Relaxed surfaces of RuMn5N2 (Cmmm)

Miller indices refer to the conventional cell with roughly a = 4.0 Å, b = 11.8 Å, c = 4.0 Å. A slab's termination, or an adsorbate's site, needn't be the most stable one. Unless it was free, the lattice is the bulk crystal's, which may come from another functional.

A (010) slab with H added as an adsorbate (1 H, 20 Mn, 8 N and 4 Ru atoms, net moment 12.5 μB), relaxed in RPBE with the first 22 atoms held:
33
Lattice="3.9348 4.0263 0 -3.9348 4.0263 0 0 0 24.2706" pbc="T T F"
N -1.967 2.013 5.915
N 1.967 2.013 5.915
Mn 0 2.013 6.222
Mn -1.967 4.026 6.199
Mn 1.967 4.026 6.199
Mn 0 6.039 6.222
Ru 0 0 7.931
Mn -1.967 2.013 7.892
Mn 1.967 2.013 7.892
Ru 0 4.026 7.931
Mn -1.967 4.026 9.847
Mn 1.967 4.026 9.847
N -1.967 2.013 9.851
Mn 0 2.013 9.9
N 1.967 2.013 9.851
Mn 0 6.039 9.9
N -1.967 4.026 11.87
N 1.967 4.026 11.87
Mn 0 0 12.037
Mn -1.967 2.013 11.978
Mn 1.967 2.013 11.978
Mn 0 4.026 12.037
Ru 0 2.013 13.738
Mn -1.967 4.026 13.815
Mn 1.967 4.026 13.815
Ru 0 6.039 13.844
Mn 0 0.037 15.729
Mn 0 3.989 15.731
Mn -1.939 2.013 15.754
Mn 1.939 2.013 15.754
N -1.967 4.026 15.852
N 1.967 4.026 15.852
H 0 2.011 16.322

A (010) slab with H added as an adsorbate (1 H, 20 Mn, 8 N and 4 Ru atoms, net moment 14.8 μB), relaxed in RPBE with the first 22 atoms held:
33
Lattice="3.9348 4.0263 0 -3.9348 4.0263 0 0 0 24.2706" pbc="T T F"
N -1.967 4.026 5.899
N 1.967 4.026 5.899
Mn 0 0 6.08
Mn -1.967 2.013 6.051
Mn 1.967 2.013 6.051
Mn 0 4.026 6.08
Ru 0 2.013 7.961
Mn -1.967 4.026 7.963
Mn 1.967 4.026 7.963
Ru 0 6.039 7.961
Mn 0 0 9.734
Mn 0 4.026 9.734
Mn -1.967 2.013 9.792
Mn 1.967 2.013 9.792
N -1.967 4.026 9.9
N 1.967 4.026 9.9
N -1.967 2.013 11.92
Mn 0 2.013 11.87
N 1.967 2.013 11.92
Mn -1.967 4.026 11.924
Mn 1.967 4.026 11.924
Mn 0 6.039 11.87
Ru 0 0 13.784
Mn -1.967 2.013 13.878
Mn 1.967 2.013 13.878
Ru 0 4.027 13.889
Mn 0 1.986 15.576
Mn -2.008 4.026 15.592
Mn 2.008 4.026 15.591
Mn 0 6.066 15.576
N -1.967 2.013 15.841
N 1.967 2.013 15.841
H -0.001 0.002 16.127

A (010) slab with N added as an adsorbate (20 Mn, 9 N and 4 Ru atoms, net moment 11.8 μB), relaxed in RPBE with the first 22 atoms held:
33
Lattice="3.9348 4.0263 0 -3.9348 4.0263 0 0 0 24.2706" pbc="T T F"
N -1.967 2.013 5.915
N 1.967 2.013 5.915
Mn 0 2.013 6.222
Mn -1.967 4.026 6.199
Mn 1.967 4.026 6.199
Mn 0 6.039 6.222
Ru 0 0 7.931
Mn -1.967 2.013 7.892
Mn 1.967 2.013 7.892
Ru 0 4.026 7.931
Mn -1.967 4.026 9.847
Mn 1.967 4.026 9.847
N -1.967 2.013 9.851
Mn 0 2.013 9.9
N 1.967 2.013 9.851
Mn 0 6.039 9.9
N -1.967 4.026 11.87
N 1.967 4.026 11.87
Mn 0 0 12.037
Mn -1.967 2.013 11.978
Mn 1.967 2.013 11.978
Mn 0 4.026 12.037
Ru 0 2.013 13.788
Mn -1.967 4.026 13.817
Mn 1.967 4.026 13.817
Ru 0 6.039 13.869
Mn 0 0.04 15.748
Mn 0 3.986 15.748
Mn -1.967 2.013 15.79
N 0 2.013 15.847
Mn 1.967 2.013 15.79
N -1.967 4.026 15.85
N 1.967 4.026 15.85

A (010) slab (20 Mn, 8 N and 4 Ru atoms, net moment 13.7 μB), relaxed in RPBE with the first 22 atoms held:
32
Lattice="3.9348 4.0263 0 -3.9348 4.0263 0 0 0 24.2706" pbc="T T F"
N -1.967 2.013 5.915
N 1.967 2.013 5.915
Mn 0 2.013 6.222
Mn -1.967 4.026 6.199
Mn 1.967 4.026 6.199
Mn 0 6.039 6.222
Ru 0 0 7.931
Mn -1.967 2.013 7.892
Mn 1.967 2.013 7.892
Ru 0 4.026 7.931
Mn -1.967 4.026 9.847
Mn 1.967 4.026 9.847
N -1.967 2.013 9.851
Mn 0 2.013 9.9
N 1.967 2.013 9.851
Mn 0 6.039 9.9
N -1.967 4.026 11.87
N 1.967 4.026 11.87
Mn 0 0 12.037
Mn -1.967 2.013 11.978
Mn 1.967 2.013 11.978
Mn 0 4.026 12.037
Ru 0 2.013 13.814
Mn -1.967 4.026 13.808
Mn 1.967 4.026 13.808
Ru 0 6.039 13.813
Mn 0 0.003 15.687
Mn 0 4.023 15.687
Mn -1.964 6.039 15.723
Mn 1.964 6.039 15.723
N -1.967 4.026 15.872
N 1.967 4.026 15.872
